Relaxed structures: Pm-3m YZn(110) on I-42d CaGeN2(110)

6 cells of YZn(110) on 4 of CaGeN2(110), with [001] along [001]; the film is strained by +2.0% and −0.5% in the plane and −0.3% along its normal. The learned potential PET-MAD placed the film on the substrate, for up to three pairs of terminations. DFT then relaxed up to 6 Å on each side of the interface, with the rest of the substrate held and the rest of the film rigid, and the same atoms of each slab alone.

The interface (40 Ca, 40 Ge, 80 N, 30 Y and 30 Zn atoms), relaxed in r2SCAN+rVV10:
220
Lattice="4.7829 5.2024 0 -11.3171 10.4047 0 0 0 43.2" pbc="T T F"
N -1.211 5.138 6.534
N 4.01 5.138 6.534
N -6.869 10.34 6.534
N -1.649 10.34 6.534
Ca -0.342 2.442 6.66
Ca -6 7.644 6.66
Ca -0.779 7.644 6.66
Ca -6.438 12.846 6.66
Ge -2.823 5.354 7.17
Ge 2.398 5.354 7.17
Ge -8.482 10.556 7.17
Ge -3.261 10.556 7.17
N -3.797 6.898 7.264
N 1.424 6.898 7.264
N -9.455 12.101 7.264
N -4.234 12.101 7.264
N -3.385 4.334 8.566
N 1.835 4.334 8.566
N -9.044 9.537 8.566
N -3.823 9.536 8.566
Ge 2.38 2.594 8.823
Ca -5.529 5.261 8.761
Ca -0.309 5.261 8.761
Ge -3.278 7.796 8.823
Ge 1.942 7.796 8.823
Ca -11.188 10.463 8.761
Ca -5.967 10.463 8.761
Ge -3.716 12.999 8.823
N -1.043 2.167 9.059
N -6.702 7.369 9.059
N -1.481 7.369 9.059
N -7.14 12.572 9.059
N 1.563 2.141 10.423
N -4.096 7.343 10.423
N 1.125 7.343 10.423
N -4.533 12.546 10.423
Ge -0.22 2.609 10.694
Ca -2.995 5.225 10.746
Ca 2.226 5.225 10.746
Ge -5.879 7.811 10.694
Ge -0.658 7.811 10.694
Ca -8.653 10.427 10.746
Ca -3.432 10.427 10.746
Ge -6.316 13.013 10.694
N -0.801 4.347 11.005
N -6.46 9.55 11.005
N -1.239 9.55 11.005
N -6.897 14.752 11.005
N -0.593 1.745 12.316
N -6.251 6.947 12.316
N -1.031 6.947 12.316
N -6.689 12.15 12.316
Ge 0 0 12.62
Ca -2.829 2.601 12.62
Ca 2.391 2.601 12.62
Ge -5.659 5.202 12.62
Ge -0.438 5.202 12.62
Ca -8.488 7.803 12.62
Ca -3.267 7.803 12.62
Ge -6.096 10.405 12.62
N -3.87 4.758 12.925
N 1.351 4.758 12.925
N -9.529 9.96 12.925
N -4.308 9.96 12.925
N -1.26 4.758 14.238
N 3.961 4.758 14.238
N -6.918 9.96 14.238
N -1.697 9.96 14.238
Ca -0.219 2.601 14.542
Ge -3.048 5.202 14.542
Ge 2.173 5.202 14.542
Ca -5.877 7.803 14.542
Ca -0.657 7.803 14.542
Ge -8.707 10.405 14.542
Ge -3.486 10.405 14.542
Ca -6.315 13.006 14.542
N -3.641 6.947 14.846
N 1.58 6.947 14.846
N -9.299 12.15 14.846
N -4.079 12.15 14.846
N -3.422 4.346 16.159
N 1.799 4.346 16.159
N -9.081 9.549 16.159
N -3.86 9.549 16.159
Ca 0 0 16.464
Ge -2.829 2.601 16.464
Ge 2.391 2.601 16.464
Ca -5.659 5.202 16.464
Ca -0.438 5.202 16.464
Ge -8.488 7.803 16.464
Ge -3.267 7.803 16.464
Ca -6.096 10.405 16.464
N -1.041 2.157 16.768
N -6.699 7.359 16.768
N -1.479 7.359 16.768
N -7.137 12.562 16.768
N 1.57 2.157 18.081
N -4.089 7.359 18.081
N 1.132 7.359 18.081
N -4.527 12.562 18.081
Ge -0.219 2.601 18.385
Ca -3.048 5.202 18.385
Ca 2.173 5.202 18.385
Ge -5.877 7.803 18.385
Ge -0.657 7.803 18.385
Ca -8.707 10.405 18.385
Ca -3.486 10.405 18.385
Ge -6.315 13.006 18.385
N -0.812 4.346 18.689
N -6.47 9.549 18.689
N -1.25 9.549 18.689
N -6.908 14.751 18.689
N -0.559 1.768 20.027
N -6.247 6.948 19.999
N -1.09 6.945 19.985
N -6.648 12.149 20.011
Ge -0.009 0.012 20.291
Ca -2.761 2.595 20.331
Ge -0.455 5.223 20.297
Ca -8.51 7.835 20.277
Ge -6.074 10.391 20.291
Ge -0.909 10.402 20.321
Ca -8.86 13.054 20.273
Ca -3.348 7.709 20.354
N -9.531 10.017 20.531
N 1.342 4.806 20.559
N -4.314 9.866 20.605
N -3.909 4.706 20.706
N 3.944 4.687 21.865
N -1.264 4.776 21.93
N -6.917 9.915 21.87
N -1.735 10.017 21.96
Ge -8.706 10.371 22.119
Ge 2.163 5.168 22.192
Ca -5.962 7.762 22.245
Ca -0.57 7.934 22.151
Ge -3.551 10.374 22.22
Ca -0.064 2.736 22.283
Ge -3.036 5.161 22.322
Ca -6.451 12.889 22.325
N -4.068 12.131 22.396
N -8.957 12.162 22.511
N 1.581 6.917 22.558
N -3.769 6.85 22.669
N 1.545 4.196 23.623
N -9.109 9.494 23.708
N -3.946 9.552 23.887
N -3.239 4.307 24.023
Ca -11.228 10.325 23.978
Ca -5.66 5.277 24.14
Ca -0.33 5.363 24.089
Ge -3.878 12.911 24.063
Ge 2.286 2.594 24.209
Ge 2.068 7.607 24.232
Ge -3.219 7.765 24.223
Ca -6.794 10.094 24.193
N -1.354 7.748 24.318
N -0.875 2.1 24.435
N -6.819 7.651 24.521
N -7.216 13.476 24.787
Zn -5.718 12.662 25.857
Y -4.014 10.164 26.022
Y -3.081 4.512 26.287
Y 0.027 2.096 26.358
Y -1.154 7.617 26.459
Y 3.114 3.7 26.697
Zn 1.689 6.706 26.709
Y -7.024 7.866 26.673
Zn -4.082 7.261 26.785
Zn -0.263 4.852 27.133
Zn -1.146 10.406 27.157
Zn -6.769 10.834 27.162
Zn 4.26 5.363 29.048
Zn -1.924 6.102 29.029
Zn 0.277 8.741 29.023
Y -8.876 10.143 29.128
Zn 1.636 2.658 29.211
Zn -5.857 9.575 29.208
Y -1.418 3.128 29.277
Y 1.173 5.708 29.337
Y -2.778 9.18 29.264
Zn -3.296 12.14 29.334
Y -6.359 12.687 29.284
Y -4.942 6.531 29.395
Y 0.563 1.35 31.782
Y 2.955 3.951 31.782
Zn -0.127 4.385 31.782
Y -3.209 4.818 31.782
Zn 2.264 6.986 31.782
Y -0.818 7.419 31.782
Zn -3.9 7.853 31.782
Y -6.981 8.287 31.782
Zn -1.508 10.454 31.782
Y -4.59 10.888 31.782
Zn -7.672 11.321 31.782
Zn -5.28 13.922 31.782
Zn 1.763 2.651 34.303
Y -1.319 3.086 34.268
Zn 4.155 5.252 34.303
Y 1.073 5.687 34.268
Zn -2.009 6.119 34.303
Y -5.091 6.554 34.268
Zn 0.382 8.72 34.303
Y -2.7 9.155 34.268
Zn -5.781 9.588 34.303
Y -8.863 10.022 34.268
Zn -3.39 12.189 34.303
Y -6.472 12.624 34.268
Y 0.566 1.342 36.736
Y 2.957 3.944 36.736
Zn -0.122 4.377 36.725
Y -3.206 4.811 36.736
Zn 2.269 6.978 36.725
Y -0.815 7.412 36.736
Zn -3.894 7.845 36.725
Y -6.979 8.279 36.736
Zn -1.503 10.446 36.725
Y -4.587 10.88 36.736
Zn -7.667 11.313 36.725
Zn -5.275 13.915 36.725

The strained slab of Pm-3m YZn(110) alone (30 Y and 30 Zn atoms), relaxed in r2SCAN+rVV10:
60
Lattice="4.7829 5.2024 0 -11.3171 10.4047 0 0 0 23.04" pbc="T T F"
Y 0.551 1.335 6.538
Y 2.943 3.936 6.538
Y -3.221 4.803 6.538
Y -0.83 7.404 6.538
Y -6.993 8.271 6.538
Y -4.602 10.872 6.538
Zn -0.139 4.369 6.571
Zn 2.252 6.97 6.571
Zn -3.911 7.837 6.571
Zn -1.52 10.439 6.571
Zn -7.684 11.306 6.571
Zn -5.292 13.907 6.571
Zn 1.746 2.636 8.977
Y -1.337 3.069 8.999
Zn 4.137 5.237 8.977
Y 1.055 5.67 8.999
Zn -2.027 6.104 8.977
Y -5.109 6.537 8.999
Zn 0.365 8.706 8.977
Y -2.717 9.139 8.999
Zn -5.799 9.573 8.977
Y -8.881 10.006 8.999
Zn -3.407 12.174 8.977
Y -6.49 12.607 8.999
Y 0.549 1.337 11.52
Y 2.94 3.938 11.52
Zn -0.142 4.371 11.52
Y -3.224 4.805 11.52
Zn 2.25 6.973 11.52
Y -0.832 7.406 11.52
Zn -3.914 7.84 11.52
Y -6.996 8.273 11.52
Zn -1.523 10.441 11.52
Y -4.605 10.874 11.52
Zn -7.686 11.308 11.52
Zn -5.295 13.909 11.52
Zn 1.749 2.638 14.042
Y -1.333 3.073 14.006
Zn 4.14 5.239 14.042
Y 1.058 5.674 14.006
Zn -2.023 6.106 14.042
Y -5.105 6.541 14.006
Zn 0.368 8.707 14.042
Y -2.714 9.142 14.006
Zn -5.796 9.574 14.042
Y -8.878 10.009 14.006
Zn -3.404 12.175 14.042
Y -6.486 12.61 14.006
Y 0.551 1.329 16.475
Y 2.943 3.93 16.475
Zn -0.137 4.364 16.463
Y -3.221 4.797 16.475
Zn 2.255 6.965 16.463
Y -0.83 7.399 16.475
Zn -3.909 7.832 16.463
Y -6.993 8.266 16.475
Zn -1.518 10.433 16.463
Y -4.602 10.867 16.475
Zn -7.681 11.3 16.463
Zn -5.29 13.901 16.463
